Relaxed structures: P63/mmc WS2(0001) on R-3m AgScO2(0001)

2 cells of WS2(0001) on 2 of AgScO2(0001), with [11-20] along [11-20]; the film is strained by +1.0% and +1.0% in the plane and +0.0% along its normal. The learned potential PET-MAD placed the film on the substrate, for up to three pairs of terminations. DFT then relaxed up to 6 Å on each side of the interface, with the rest of the substrate held and the rest of the film rigid, and the same atoms of each slab alone.

The interface (6 Ag, 12 O, 16 S, 6 Sc and 8 W atoms), relaxed in r2SCAN+rVV10:
48
Lattice="-1.5997 2.7708 0 -4.7991 -2.7708 0 0 0 56" pbc="T T F"
Ag -4.7 -0.859 7.362
O -4.785 -2.757 8.755
O -3.213 -0.001 8.835
Sc -1.619 0.919 9.768
Sc -3.182 -1.83 9.892
O -1.576 -0.905 10.847
O -4.827 -0.935 10.857
Ag -4.799 -0.924 12.909
Ag -1.6 -0.924 12.909
O -4.799 -0.924 14.976
O -1.6 -0.924 14.976
Sc -3.199 0 16.004
Sc 0 0 16.004
O -3.199 -1.847 17.033
O -1.6 0.924 17.033
Ag -3.199 -1.847 19.1
Ag -1.6 0.924 19.1
O -3.22 -1.858 21.181
O -1.539 0.959 21.152
Sc -1.594 -0.92 22.087
Sc -4.763 -0.902 22.282
O -3.138 0.036 23.183
O -0.03 -0.016 23.277
Ag -1.75 0.839 24.729
S -3.113 -1.783 27.024
S -1.526 0.98 27.051
W -4.711 -0.859 28.584
W -1.527 -0.868 28.599
S -3.123 -1.789 30.144
S -1.515 0.987 30.139
S -4.697 -2.7 33.309
S -3.097 0.071 33.309
W -4.697 -0.853 34.864
W -1.498 -0.853 34.864
S -4.698 -2.7 36.418
S -3.098 0.071 36.418
S -4.72 -0.853 39.522
S -1.521 -0.853 39.522
W -4.72 -2.7 41.075
W -3.12 0.071 41.075
S -4.72 -0.854 42.628
S -1.52 -0.854 42.628
S -4.718 -2.696 45.679
S -3.118 0.075 45.679
W -4.718 -0.85 47.233
W -1.519 -0.85 47.233
S -4.718 -2.697 48.787
S -3.118 0.074 48.787

The strained slab of P63/mmc WS2(0001) alone (16 S and 8 W atoms), relaxed in r2SCAN+rVV10:
24
Lattice="-1.5997 2.7708 0 -4.7991 -2.7708 0 0 0 35.84" pbc="T T F"
S -3.077 -1.765 7.074
S -1.477 1.005 7.074
W -4.676 -0.842 8.626
W -1.477 -0.842 8.626
S -3.076 -1.765 10.176
S -1.477 1.005 10.176
S -4.675 -2.689 13.231
S -3.076 0.082 13.231
W -4.676 -0.842 14.786
W -1.476 -0.842 14.786
S -4.676 -2.688 16.341
S -3.077 0.082 16.341
S -4.699 -0.842 19.444
S -1.499 -0.842 19.444
W -4.698 -2.689 20.997
W -3.098 0.082 20.997
S -4.698 -0.843 22.55
S -1.499 -0.843 22.55
S -4.696 -2.685 25.601
S -3.096 0.086 25.601
W -4.697 -0.839 27.155
W -1.497 -0.839 27.155
S -4.696 -2.686 28.709
S -3.096 0.085 28.709
